Relaxed point defects in Er3GaS6 (Cmc21)

Each is one defect in a periodic cell, named by the atoms that it adds and removes. Nearby atoms may have rearranged, and its site needn't be the most stable one. Unless it was free, the lattice is the bulk crystal's, which may come from another functional.

One S vacancy (Er18Ga6S35, charge +2), relaxed in r2SCAN:
59
Lattice="-5.2903 6.5735 -6.3904 -5.2903 -6.5735 -6.3904 -10.5806 0 6.3904" pbc="T T T"
S -12.06 0.359 -10.809
Er -10.793 -1.53 -9.361
S -8.85 -0.246 -8.045
S -15.856 -0.592 -7.858
S -7.127 -3.42 -7.727
S -12.365 -0.399 -7.635
S -8.803 3.127 -7.611
Er -5.494 -5.081 -6.43
Er -10.571 1.308 -6.423
Er -17.671 -1.555 -6
Er -7.286 -1.28 -5.935
Er -13.908 -1.355 -5.754
Er -8.604 5.293 -5.785
Ga -15.893 2.625 -5.572
Ga -10.581 -3.965 -5.531
Ga -5.268 2.712 -5.538
S -5.32 -2.82 -4.658
S -5.256 0.582 -4.662
S -10.558 3.69 -4.663
S -15.828 -2.932 -4.628
S -8.867 0.349 -4.592
S -16.047 0.502 -4.645
S -8.789 -3.066 -4.47
S -12.303 0.4 -4.511
S -12.333 -3.091 -4.382
S -7.122 3.446 -4.437
S -14.154 3.498 -4.397
Er -10.577 -1.31 -3.187
Er -3.373 1.31 -2.662
Er -8.598 -5.252 -2.642
Er -7.264 1.236 -2.632
Er -13.896 1.266 -2.635
Er -12.545 -5.259 -2.516
Er -17.668 1.521 -2.547
Ga -15.867 -2.578 -2.406
Ga -5.301 -2.611 -2.388
Ga -10.502 3.879 -2.427
S -5.302 -0.517 -1.45
S -10.563 -3.743 -1.427
S -15.865 -0.478 -1.444
S -5.321 2.802 -1.403
S -15.79 2.94 -1.398
S -12.29 -0.428 -1.305
S -8.853 -0.446 -1.298
S -1.763 -0.31 -1.292
S -12.286 2.976 -1.286
S -14.158 -3.472 -1.217
S -7.036 -3.527 -1.242
S -8.795 3.002 -1.214
S -14.2 6.339 -0.934
Er -10.53 1.21 0.039
Er -13.917 -1.263 0.586
Er -7.236 -1.341 0.606
S -5.236 0.506 1.781
S -12.272 0.4 1.91
S -12.382 -3.069 1.981
S -8.828 0.337 2.003
S -14.146 3.718 1.981
Er -10.56 -1.268 3.313

One Er vacancy (Er17Ga6S36, charge -3), loosely relaxed in r2SCAN:
59
Lattice="-5.2903 6.5735 -6.3904 -5.2903 -6.5735 -6.3904 -10.5806 0 6.3904" pbc="T T T"
S -12.304 0.428 -10.895
Er -10.568 -1.265 -9.575
S -15.872 -0.536 -7.867
S -12.325 -0.42 -7.72
S -8.872 -0.416 -7.681
S -7.075 -3.518 -7.623
S -8.836 3.021 -7.591
Er -10.576 1.249 -6.378
Er -17.82 -1.297 -5.804
Er -13.942 -1.295 -5.813
Er -7.1 -1.303 -5.807
Er -8.635 5.284 -5.806
Ga -10.557 -3.902 -5.583
Ga -5.316 2.618 -5.521
Ga -15.927 2.69 -5.53
S -15.871 -2.838 -4.667
S -15.841 0.529 -4.71
S -5.296 -2.886 -4.634
S -10.571 3.704 -4.619
S -19.438 0.407 -4.506
S -12.338 0.417 -4.522
S -8.864 0.398 -4.509
S -5.345 0.57 -4.545
S -12.332 -3.032 -4.45
S -8.832 -3.015 -4.416
S -14.1 3.516 -4.408
S -7.068 3.577 -4.396
Er -10.642 -1.239 -3.123
Er -3.304 1.236 -2.681
Er -12.584 -5.252 -2.616
Er -8.639 -5.233 -2.627
Er -17.776 1.337 -2.645
Er -7.215 1.292 -2.637
Er -13.905 1.222 -2.513
Ga -5.282 -2.688 -2.437
Ga -15.895 -2.615 -2.393
Ga -10.589 3.913 -2.372
S -15.976 -0.486 -1.549
S -10.595 -3.721 -1.425
S -14.165 -3.582 -1.353
S -5.284 -0.586 -1.428
S -15.853 2.849 -1.368
S -5.278 2.84 -1.44
S -12.282 -0.389 -1.269
S -8.809 -0.432 -1.33
S -1.714 -0.431 -1.271
S -14.148 6.137 -1.313
S -7.036 -3.561 -1.214
S -8.827 3.035 -1.234
S -12.347 3.065 -1.213
Er -15.843 -5.229 -0.007
Er -10.618 1.241 0.004
Er -7.231 -1.35 0.568
S -5.268 0.544 1.735
S -8.787 0.378 1.834
S -12.333 -3.053 2.039
S -12.125 0.556 2.004
S -14.121 3.544 1.979
Er -10.621 -1.273 3.169

One Er vacancy (Er17Ga6S36, charge -2, atomic moments summing to 0.7 μB), loosely relaxed in r2SCAN:
59
Lattice="-5.2903 6.5735 -6.3904 -5.2903 -6.5735 -6.3904 -10.5806 0 6.3904" pbc="T T T"
S -12.303 0.405 -10.904
Er -10.571 -1.262 -9.552
S -15.867 -0.526 -7.851
S -7.073 -3.516 -7.654
S -12.315 -0.387 -7.669
S -8.88 -0.401 -7.667
S -8.843 3.031 -7.59
Er -10.57 1.261 -6.332
Er -8.625 5.292 -5.854
Er -17.818 -1.295 -5.807
Er -13.929 -1.301 -5.785
Er -7.101 -1.312 -5.82
Ga -10.56 -3.925 -5.585
Ga -5.332 2.641 -5.53
Ga -15.924 2.673 -5.533
S -15.879 -2.854 -4.652
S -15.836 0.521 -4.695
S -5.295 -2.883 -4.637
S -5.351 0.588 -4.564
S -10.556 3.712 -4.624
S -19.442 0.396 -4.505
S -8.861 0.359 -4.483
S -12.327 -3.055 -4.443
S -8.823 -3.044 -4.421
S -12.312 0.368 -4.399
S -14.085 3.492 -4.418
S -7.076 3.583 -4.4
Er -10.58 -1.321 -3.095
Er -3.358 1.264 -2.73
Er -12.583 -5.257 -2.6
Er -8.63 -5.245 -2.619
Er -17.803 1.326 -2.636
Er -7.22 1.303 -2.643
Er -13.963 1.28 -2.511
Ga -5.294 -2.688 -2.441
Ga -15.875 -2.605 -2.375
Ga -10.58 3.935 -2.377
S -5.285 -0.574 -1.451
S -15.964 -0.471 -1.549
S -10.586 -3.715 -1.423
S -1.711 -0.351 -1.365
S -5.271 2.837 -1.446
S -15.882 2.878 -1.381
S -14.144 -3.563 -1.333
S -8.814 -0.408 -1.302
S -14.156 6.13 -1.302
S -7.04 -3.548 -1.198
S -12.295 -0.347 -1.208
S -12.332 3.075 -1.22
S -8.798 3.076 -1.244
Er -15.839 -5.207 -0.001
Er -10.539 1.313 -0.004
Er -7.221 -1.334 0.583
S -5.273 0.529 1.732
S -12.232 0.386 1.774
S -8.832 0.374 1.875
S -12.336 -3.077 2.03
S -14.122 3.537 1.972
Er -10.596 -1.343 3.164

One Ga vacancy (Er18Ga5S36, charge -2, atomic moments summing to 0.7 μB), relaxed in r2SCAN:
59
Lattice="-5.2903 6.5735 -6.3904 -5.2903 -6.5735 -6.3904 -10.5806 0 6.3904" pbc="T T T"
S -12.321 0.401 -10.915
Er -10.569 -1.232 -9.615
S -15.857 -0.546 -7.804
S -7.099 -3.52 -7.729
S -12.277 -0.422 -7.698
S -8.876 -0.425 -7.696
S -8.774 3.04 -7.505
Er -10.549 1.365 -6.428
Er -5.298 -5.145 -6.34
Er -8.631 5.184 -5.863
Er -7.191 -1.371 -5.81
Er -17.832 -1.288 -5.81
Er -13.909 -1.282 -5.81
Ga -15.853 2.646 -5.572
Ga -5.319 2.647 -5.555
Ga -10.567 -3.963 -5.54
S -5.302 -2.879 -4.825
S -15.875 -2.851 -4.669
S -15.855 0.532 -4.653
S -5.297 0.523 -4.631
S -10.574 3.713 -4.583
S -19.415 0.438 -4.514
S -12.294 0.435 -4.515
S -8.847 0.395 -4.511
S -12.336 -3.04 -4.436
S -8.823 -3.04 -4.41
S -14.13 3.526 -4.369
S -7.026 3.528 -4.341
Er -10.589 -1.263 -3.209
Er -12.526 -5.294 -2.648
Er -8.537 -5.179 -2.565
Er -7.25 1.239 -2.597
Er -3.35 1.236 -2.623
Er -13.929 1.289 -2.618
Er -17.911 1.412 -2.532
Ga -15.898 -2.627 -2.421
Ga -10.564 3.92 -2.346
S -15.891 -0.515 -1.487
S -10.613 -3.726 -1.436
S -14.103 -3.513 -1.352
S -5.289 2.796 -1.406
S -15.837 2.86 -1.418
S -5.314 -0.483 -1.321
S -12.32 -0.426 -1.321
S -8.896 -0.441 -1.314
S -1.699 -0.39 -1.303
S -14.146 6.193 -1.309
S -12.338 3.037 -1.222
S -8.813 3.018 -1.202
S -7.071 -3.54 -1.126
Er -10.601 1.253 0.009
Er -7.223 -1.405 0.512
Er -13.992 -1.398 0.57
S -5.278 0.535 1.819
S -12.328 0.383 1.862
S -8.856 0.381 1.852
S -12.325 -3.049 1.965
S -14.126 3.535 1.964
Er -10.589 -1.264 3.211

One interstitial S atom (Er18Ga6S37, charge -2), loosely relaxed in r2SCAN:
61
Lattice="-5.2903 6.5735 -6.3904 -5.2903 -6.5735 -6.3904 -10.5806 0 6.3904" pbc="T T T"
S -12.294 0.424 -10.887
Er -10.571 -1.293 -9.586
S -15.858 -0.517 -7.8
S -7.043 -3.551 -7.654
S -12.331 -0.46 -7.745
S -8.845 -0.435 -7.717
S -8.944 3.062 -7.716
Er -10.608 1.245 -6.44
Er -7.211 -1.35 -5.751
Er -17.802 -1.28 -5.797
Er -13.882 -1.322 -5.793
Er -8.611 5.243 -5.786
Ga -10.735 -4.033 -5.677
Ga -15.806 2.672 -5.571
Ga -5.218 2.653 -5.587
S -5.126 -2.974 -4.765
S -8.941 -3.2 -4.679
S -5.178 0.554 -4.687
S -15.871 -2.825 -4.628
S -15.839 0.558 -4.638
S -8.935 0.595 -4.596
S -10.575 3.734 -4.599
S -19.414 0.413 -4.505
S -12.27 0.362 -4.496
S -7 3.509 -4.462
S -12.326 -3.032 -4.388
S -14.081 3.549 -4.377
S -7.339 -1.367 -3.197
Er -10.303 -1.293 -3.187
Er -12.517 -5.257 -2.598
Er -8.622 -5.239 -2.599
Er -7.252 1.176 -2.647
Er -17.861 1.34 -2.585
Er -13.885 1.28 -2.624
Er -3.363 1.254 -2.557
Ga -15.879 -2.641 -2.381
Ga -5.52 -2.564 -2.45
Ga -10.555 3.938 -2.358
S -15.872 -0.531 -1.463
S -5.367 2.832 -1.531
S -10.558 -3.689 -1.434
S -15.86 2.853 -1.448
S -14.098 -3.515 -1.281
S -12.282 -0.399 -1.322
S -1.676 -0.439 -1.276
S -14.127 6.165 -1.282
S -5.143 -0.481 -1.238
S -8.833 3.047 -1.2
S -12.364 3.089 -1.238
S -9.033 -0.266 -1.056
S -7.108 -3.625 -1.022
Er -15.841 -5.262 0.015
Er -10.667 1.371 0.103
Er -13.899 -1.305 0.553
Er -7.244 -1.263 0.629
S -5.374 0.498 1.829
S -12.285 -3.038 1.949
S -12.315 0.388 1.943
S -8.895 0.464 1.977
S -14.07 3.55 1.981
Er -10.565 -1.278 3.232

One interstitial S atom (Er18Ga6S37, charge -1, atomic moments summing to 0.7 μB), relaxed in r2SCAN:
61
Lattice="-5.2903 6.5735 -6.3904 -5.2903 -6.5735 -6.3904 -10.5806 0 6.3904" pbc="T T T"
S -12.293 0.451 -10.884
Er -10.571 -1.274 -9.589
S -15.865 -0.535 -7.806
S -12.338 -0.469 -7.743
S -8.853 -0.42 -7.725
S -7.046 -3.526 -7.621
S -8.876 3.045 -7.638
Er -10.604 1.23 -6.431
Er -17.814 -1.278 -5.805
Er -13.924 -1.332 -5.816
Er -8.58 5.258 -5.767
Ga -10.717 -4.032 -5.657
Er -7.277 -1.318 -5.749
Ga -15.846 2.657 -5.574
Ga -5.211 2.682 -5.593
S -5.193 -2.897 -4.668
S -5.193 0.582 -4.689
S -8.961 -3.159 -4.612
S -15.886 -2.848 -4.631
S -15.868 0.546 -4.638
S -10.549 3.716 -4.594
S -19.424 0.433 -4.516
S -12.326 0.362 -4.516
S -8.987 0.555 -4.544
S -6.994 3.522 -4.452
S -12.374 -3.06 -4.417
S -14.1 3.524 -4.39
Er -10.517 -1.301 -3.234
S -7.242 -1.323 -3.158
Er -7.196 1.257 -2.694
Er -12.54 -5.255 -2.62
Er -8.63 -5.248 -2.594
Er -17.846 1.335 -2.595
Er -13.909 1.291 -2.622
Er -3.329 1.282 -2.561
Ga -15.884 -2.634 -2.382
Ga -10.563 3.923 -2.357
Ga -5.411 -2.571 -2.331
S -15.872 -0.525 -1.452
S -5.332 2.846 -1.503
S -15.857 2.869 -1.452
S -10.58 -3.702 -1.439
S -14.109 -3.505 -1.252
S -12.271 -0.405 -1.319
S -1.664 -0.425 -1.285
S -14.129 6.181 -1.314
S -5.099 -0.479 -1.213
S -8.885 -0.407 -1.225
S -8.834 3.009 -1.213
S -12.358 3.065 -1.227
S -7.074 -3.623 -1.034
Er -15.853 -5.264 0.009
Er -10.633 1.324 0.039
Er -13.914 -1.292 0.572
Er -7.195 -1.317 0.646
S -5.359 0.503 1.841
S -12.305 0.413 1.912
S -8.877 0.411 1.876
S -12.312 -3.032 1.955
S -14.068 3.565 1.99
Er -10.569 -1.281 3.212

One interstitial Er atom (Er19Ga6S36, charge +3), relaxed in r2SCAN:
61
Lattice="-5.2903 6.5735 -6.3904 -5.2903 -6.5735 -6.3904 -10.5806 0 6.3904" pbc="T T T"
S -12.336 0.468 -10.942
Er -10.59 -1.693 -9.516
Er -10.613 1.521 -9.292
S -15.883 -0.522 -7.83
S -12.233 -0.224 -7.779
S -8.955 -0.225 -7.76
S -8.933 3.076 -7.738
S -7.08 -3.51 -7.64
Er -10.61 1.391 -6.047
Er -17.806 -1.335 -5.859
Er -13.923 -1.31 -5.86
Er -7.305 -1.292 -5.882
Er -8.657 5.3 -5.802
Ga -5.309 2.592 -5.608
Ga -15.891 2.654 -5.578
Ga -10.625 -3.899 -5.527
S -15.867 -2.839 -4.654
S -15.89 0.532 -4.666
S -5.323 0.511 -4.637
S -10.607 3.769 -4.635
S -5.342 -2.795 -4.527
S -19.51 0.401 -4.539
S -12.366 0.363 -4.473
S -8.856 0.353 -4.466
S -7.107 3.478 -4.492
S -12.388 -3.039 -4.419
S -8.844 -3.042 -4.431
S -14.124 3.512 -4.433
Er -10.619 -1.317 -3.136
Er -17.67 1.314 -2.674
Er -12.604 -5.238 -2.598
Er -8.833 -5.227 -2.633
Er -13.922 1.313 -2.581
Er -7.289 1.318 -2.589
Er -3.324 1.31 -2.635
Ga -15.886 -2.635 -2.409
Ga -10.59 3.941 -2.373
Ga -5.343 -2.251 -2.317
S -10.64 -3.679 -1.429
S -15.905 -0.537 -1.44
S -15.883 2.878 -1.443
S -5.3 2.858 -1.411
S -7.02 -3.494 -1.334
S -1.781 -0.478 -1.344
S -12.325 -0.397 -1.293
S -8.871 -0.409 -1.297
S -5.318 -0.32 -1.302
S -14.164 6.12 -1.336
S -14.17 -3.528 -1.2
S -12.341 3.062 -1.239
S -8.811 3.089 -1.248
Er -15.91 -5.369 -0.185
Er -10.595 1.302 0.014
Er -13.91 -1.288 0.581
Er -7.332 -1.25 0.648
S -5.33 0.554 1.783
S -12.308 0.413 1.885
S -8.905 0.444 1.903
S -14.095 3.465 1.91
S -12.369 -3.068 1.961
Er -10.6 -1.302 3.168

One interstitial Er atom (Er19Ga6S36, charge +2, atomic moments summing to 0.8 μB), relaxed in r2SCAN:
61
Lattice="-5.2903 6.5735 -6.3904 -5.2903 -6.5735 -6.3904 -10.5806 0 6.3904" pbc="T T T"
S -12.331 0.424 -10.925
Er -10.614 -1.586 -9.574
Er -10.61 1.505 -9.251
S -15.89 -0.522 -7.831
S -8.954 -0.225 -7.754
S -12.252 -0.223 -7.75
S -8.905 3.068 -7.697
S -7.079 -3.504 -7.649
Er -10.605 1.377 -6.053
Er -13.915 -1.289 -5.859
Er -7.305 -1.291 -5.887
Er -17.827 -1.322 -5.839
Er -8.642 5.284 -5.81
Ga -10.625 -3.905 -5.559
Ga -5.31 2.599 -5.608
Ga -15.888 2.657 -5.574
S -15.87 -2.831 -4.66
S -15.881 0.538 -4.659
S -5.348 -2.812 -4.582
S -5.323 0.508 -4.643
S -10.607 3.764 -4.63
S -8.861 0.338 -4.45
S -19.472 0.423 -4.544
S -7.115 3.46 -4.499
S -8.848 -3.053 -4.441
S -12.382 -3.041 -4.431
S -12.352 0.361 -4.446
S -14.124 3.518 -4.426
Er -10.616 -1.328 -3.133
Er -17.69 1.319 -2.657
Er -12.598 -5.243 -2.604
Er -8.812 -5.239 -2.633
Er -13.925 1.311 -2.576
Er -7.28 1.324 -2.595
Er -3.338 1.324 -2.638
Ga -15.887 -2.632 -2.416
Ga -10.593 3.941 -2.37
Ga -5.341 -2.322 -2.338
S -10.639 -3.687 -1.429
S -15.904 -0.534 -1.445
S -15.874 2.881 -1.449
S -5.308 2.875 -1.436
S -7.043 -3.506 -1.294
S -12.325 -0.404 -1.282
S -8.877 -0.4 -1.291
S -5.318 -0.362 -1.342
S -1.771 -0.446 -1.34
S -14.17 6.135 -1.331
S -14.163 -3.522 -1.221
S -12.345 3.062 -1.236
S -8.817 3.087 -1.242
Er -15.904 -5.338 -0.139
Er -10.599 1.303 0.017
Er -13.924 -1.296 0.589
Er -7.32 -1.263 0.631
S -5.333 0.55 1.767
S -12.314 0.417 1.884
S -8.901 0.439 1.898
S -14.104 3.474 1.906
S -12.364 -3.056 1.967
Er -10.601 -1.291 3.177

One interstitial Ga atom (Er18Ga7S36, charge +3), relaxed in r2SCAN:
61
Lattice="-5.2903 6.5735 -6.3904 -5.2903 -6.5735 -6.3904 -10.5806 0 6.3904" pbc="T T T"
S -12.302 0.482 -10.929
Er -10.476 -1.347 -9.504
Er -13.988 1.228 -8.874
S -15.852 -0.546 -7.81
S -12.293 -0.445 -7.733
S -8.824 -0.338 -7.706
S -8.852 3.059 -7.632
S -7.037 -3.592 -7.501
Er -10.626 1.307 -6.386
Er -8.682 5.205 -5.87
Er -17.772 -1.379 -5.777
Er -13.906 -1.32 -5.795
Er -7.221 -0.959 -5.809
Ga -10.7 -3.967 -5.624
Ga -15.892 2.62 -5.601
Ga -5.273 2.716 -5.568
Ga -7.113 -4.008 -5.244
S -5.347 -2.767 -4.566
S -15.888 0.523 -4.633
S -5.292 0.592 -4.623
S -10.612 3.727 -4.636
S -8.89 -2.951 -4.485
S -15.85 -2.887 -4.548
S -19.451 0.335 -4.547
S -12.33 0.43 -4.525
S -8.905 0.525 -4.479
S -12.311 -3.028 -4.385
S -14.141 3.503 -4.446
S -7.021 3.627 -4.416
Er -10.652 -1.177 -3.136
Er -17.821 1.358 -2.685
Er -12.488 -5.303 -2.65
Er -3.351 1.23 -2.626
Er -13.913 1.355 -2.625
Er -7.282 1.364 -2.583
Ga -10.571 3.912 -2.383
Ga -15.755 -2.631 -2.329
Ga -5.36 -2.622 -2.262
S -10.588 -3.709 -1.457
S -15.855 -0.541 -1.417
S -5.318 -0.504 -1.425
S -15.89 2.85 -1.431
S -5.257 2.853 -1.45
S -13.995 5.955 -1.444
S -1.697 -0.471 -1.328
S -12.331 -0.386 -1.314
S -8.862 -0.398 -1.325
S -14.074 -3.604 -1.191
S -7.123 -3.532 -1.217
S -12.304 3.03 -1.204
S -8.818 3.068 -1.188
Er -15.575 -5.606 -0.229
Er -10.558 1.279 0.02
Er -13.873 -1.266 0.551
Er -7.302 -1.31 0.598
S -5.249 0.549 1.761
S -12.382 -3.066 1.927
S -12.304 0.401 1.879
S -8.864 0.417 1.889
S -14.063 3.478 2.025
Er -10.601 -1.34 3.136

One interstitial Ga atom (Er18Ga7S36, charge +1), loosely relaxed in r2SCAN:
61
Lattice="-5.2903 6.5735 -6.3904 -5.2903 -6.5735 -6.3904 -10.5806 0 6.3904" pbc="T T T"
S -12.289 0.441 -10.888
Er -10.559 -1.261 -9.562
S -15.874 -0.544 -7.854
S -12.313 -0.39 -7.704
S -8.848 -0.407 -7.674
S -7.033 -3.508 -7.571
S -8.704 2.991 -7.501
Er -10.577 1.273 -6.379
Er -17.833 -1.296 -5.802
Er -13.966 -1.3 -5.842
Er -8.581 5.283 -5.776
Er -7.207 -1.26 -5.743
Ga -10.682 -3.947 -5.604
Ga -15.877 2.651 -5.586
Ga -5.24 2.672 -5.592
S -15.879 0.537 -4.657
S -5.265 0.563 -4.651
S -15.89 -2.853 -4.628
S -5.197 -2.896 -4.639
S -10.57 3.712 -4.642
S -19.432 0.421 -4.494
S -12.375 0.432 -4.544
S -8.985 0.445 -4.487
S -12.405 -3.053 -4.445
S -8.889 -3.046 -4.429
S -14.105 3.528 -4.442
S -7.014 3.532 -4.427
Er -10.771 -1.261 -3.222
Ga -7.515 -1.63 -2.888
Er -7.214 1.33 -2.714
Er -12.55 -5.261 -2.602
Er -8.666 -5.32 -2.632
Er -17.783 1.269 -2.607
Er -13.935 1.332 -2.615
Er -3.305 1.329 -2.58
Ga -4.977 -2.683 -2.401
Ga -15.878 -2.642 -2.373
Ga -10.583 3.906 -2.388
S -10.571 -3.708 -1.45
S -6.989 -3.462 -1.372
S -5.195 -0.574 -1.413
S -15.862 -0.528 -1.44
S -15.853 2.877 -1.448
S -5.3 2.853 -1.44
S -8.883 -0.484 -1.285
S -12.306 -0.356 -1.299
S -1.701 -0.414 -1.304
S -14.14 6.17 -1.32
S -14.098 -3.509 -1.239
S -8.832 3.011 -1.244
S -12.356 3.071 -1.231
Er -15.843 -5.293 0.003
Er -10.628 1.344 0.05
Er -13.902 -1.301 0.583
Er -7.211 -1.296 0.665
S -5.301 0.539 1.755
S -12.304 0.419 1.9
S -8.85 0.426 1.86
S -12.324 -3.041 1.977
S -14.094 3.544 1.994
Er -10.571 -1.278 3.199

One interstitial Ga atom (Er18Ga7S36, charge +2, atomic moments summing to 0.7 μB), relaxed in r2SCAN:
61
Lattice="-5.2903 6.5735 -6.3904 -5.2903 -6.5735 -6.3904 -10.5806 0 6.3904" pbc="T T T"
S -12.295 0.44 -10.89
Er -10.563 -1.246 -9.58
S -15.872 -0.542 -7.858
S -12.287 -0.392 -7.684
S -8.839 -0.392 -7.699
S -7.031 -3.507 -7.585
S -8.704 2.996 -7.499
Er -10.531 1.243 -6.346
Er -7.182 -1.265 -5.861
Er -17.842 -1.283 -5.804
Er -13.97 -1.282 -5.84
Er -8.582 5.285 -5.779
Ga -10.706 -3.953 -5.597
Ga -15.881 2.658 -5.595
Ga -5.246 2.675 -5.597
S -15.873 0.546 -4.663
S -5.282 0.565 -4.657
S -5.25 -2.863 -4.608
S -15.892 -2.841 -4.631
S -10.553 3.691 -4.64
S -19.44 0.439 -4.505
S -12.349 0.433 -4.531
S -8.905 0.356 -4.457
S -12.41 -3.054 -4.441
S -8.839 -3.056 -4.416
S -14.107 3.524 -4.443
S -7.019 3.543 -4.426
Er -10.801 -1.28 -3.201
Ga -7.632 -1.785 -2.818
Er -7.2 1.404 -2.687
Er -8.668 -5.365 -2.617
Er -12.561 -5.257 -2.604
Er -17.772 1.292 -2.635
Er -13.93 1.345 -2.614
Er -3.313 1.335 -2.592
Ga -4.971 -2.679 -2.387
Ga -15.865 -2.644 -2.377
Ga -10.585 3.909 -2.386
S -10.565 -3.708 -1.464
S -5.252 -0.57 -1.453
S -15.849 -0.524 -1.453
S -15.855 2.883 -1.451
S -6.986 -3.496 -1.357
S -5.278 2.878 -1.416
S -8.814 -0.509 -1.321
S -1.722 -0.412 -1.311
S -12.285 -0.339 -1.277
S -14.148 6.176 -1.333
S -14.099 -3.503 -1.224
S -8.837 3.013 -1.231
S -12.366 3.092 -1.234
Er -15.853 -5.299 -0.008
Er -10.663 1.393 0.082
Er -13.902 -1.287 0.587
Er -7.194 -1.313 0.689
S -8.849 0.419 1.824
S -5.291 0.542 1.752
S -12.313 0.429 1.91
S -12.333 -3.034 1.965
S -14.103 3.551 1.991
Er -10.576 -1.277 3.194

S in place of one Er atom (Er17Ga6S37, charge +1), loosely relaxed in r2SCAN:
60
Lattice="-5.2903 6.5735 -6.3904 -5.2903 -6.5735 -6.3904 -10.5806 0 6.3904" pbc="T T T"
S -12.297 0.368 -10.899
Er -10.595 -1.28 -9.536
Er -7.368 1.163 -8.862
S -15.909 -0.546 -7.798
S -7.054 -3.516 -7.654
S -8.927 -0.48 -7.598
S -12.316 -0.379 -7.598
S -8.861 3.02 -7.592
Er -5.301 -5.198 -6.333
Er -10.604 1.295 -6.277
Er -17.847 -1.307 -5.788
Er -7.091 -1.336 -5.791
Er -8.636 5.268 -5.848
Er -13.918 -1.302 -5.739
Ga -15.717 2.679 -5.709
Ga -10.569 -3.963 -5.588
Ga -5.377 2.674 -5.556
S -15.946 0.674 -4.653
S -5.248 -2.884 -4.61
S -15.894 -2.848 -4.626
S -5.36 0.612 -4.579
S -10.597 3.72 -4.618
S -8.771 -3.117 -4.477
S -8.842 0.341 -4.498
S -19.432 0.42 -4.462
S -12.317 -3.073 -4.439
S -14.108 3.531 -4.384
S -7.107 3.568 -4.39
S -12.289 0.34 -4.236
Er -10.433 -1.421 -3.221
Er -12.568 -5.265 -2.601
Er -8.59 -5.298 -2.624
Er -14.099 1.341 -2.574
Er -7.264 1.315 -2.643
Er -3.467 1.32 -2.644
Ga -5.332 -2.697 -2.408
Ga -15.861 -2.611 -2.354
Ga -10.62 3.928 -2.37
S -10.546 -3.72 -1.527
S -15.96 -0.467 -1.531
S -15.998 2.91 -1.46
S -5.328 -0.567 -1.445
S -1.768 -0.335 -1.398
S -5.317 2.848 -1.439
S -14.104 -3.519 -1.256
S -12.351 -0.562 -1.262
S -8.895 -0.392 -1.283
S -14.17 6.174 -1.255
S -7.081 -3.532 -1.174
S -12.358 2.975 -1.221
S -8.814 3.103 -1.23
Er -10.459 1.37 -0.025
S -13.189 -1.225 0.541
Er -7.226 -1.294 0.576
S -12.311 -2.817 1.607
S -12.363 0.346 1.711
S -5.3 0.508 1.752
S -8.91 0.411 1.919
S -14.15 3.527 1.953
Er -10.523 -1.272 3.3

S in place of one Er atom (Er17Ga6S37, charge +3), loosely relaxed in r2SCAN:
60
Lattice="-5.2903 6.5735 -6.3904 -5.2903 -6.5735 -6.3904 -10.5806 0 6.3904" pbc="T T T"
S -12.317 0.323 -10.9
S -8.893 0.274 -10.527
Er -10.777 -1.385 -9.524
Er -7.287 1.217 -8.724
S -15.917 -0.505 -7.77
S -7.025 -3.543 -7.65
S -12.294 -0.296 -7.571
S -8.921 3.005 -7.512
S -8.867 -0.323 -6.98
Er -5.26 -5.272 -6.297
Er -10.903 1.552 -6.196
Er -8.68 5.306 -5.885
Er -6.785 -1.573 -5.779
Er -13.947 -1.307 -5.761
Er -17.854 -1.301 -5.692
Ga -15.732 2.688 -5.709
Ga -10.56 -3.982 -5.595
Ga -5.35 2.645 -5.582
S -8.893 0.183 -4.918
S -15.889 -2.875 -4.647
S -5.353 0.579 -4.605
S -15.997 0.705 -4.612
S -10.655 3.792 -4.61
S -12.353 -3.118 -4.494
S -8.747 -3.146 -4.491
S -5.079 -3.033 -4.55
S -7.151 3.523 -4.473
S -14.076 3.523 -4.433
S -12.297 0.317 -4.195
Er -10.533 -1.553 -3.252
Er -8.644 -5.309 -2.658
Er -7.165 1.43 -2.725
Er -12.583 -5.295 -2.611
Er -3.432 1.302 -2.65
Er -14.096 1.357 -2.563
Ga -15.811 -2.666 -2.385
Ga -5.308 -2.679 -2.385
Ga -10.661 3.992 -2.352
S -8.873 -0.252 -1.596
S -10.574 -3.725 -1.538
S -15.944 -0.515 -1.54
S -5.312 -0.53 -1.479
S -15.976 2.946 -1.462
S -5.296 2.877 -1.454
S -1.74 -0.348 -1.404
S -14.103 -3.574 -1.255
S -7.179 -3.416 -1.272
S -8.793 3.171 -1.298
S -12.329 -0.554 -1.249
S -12.368 3 -1.212
S -14.154 6.162 -1.192
Er -10.436 1.405 -0.113
Er -7.261 -1.248 0.474
S -13.145 -1.166 0.582
S -12.287 -2.787 1.627
S -12.316 0.404 1.701
S -5.313 0.502 1.725
S -8.906 0.376 1.835
S -14.19 3.51 1.979
Er -10.484 -1.265 3.287
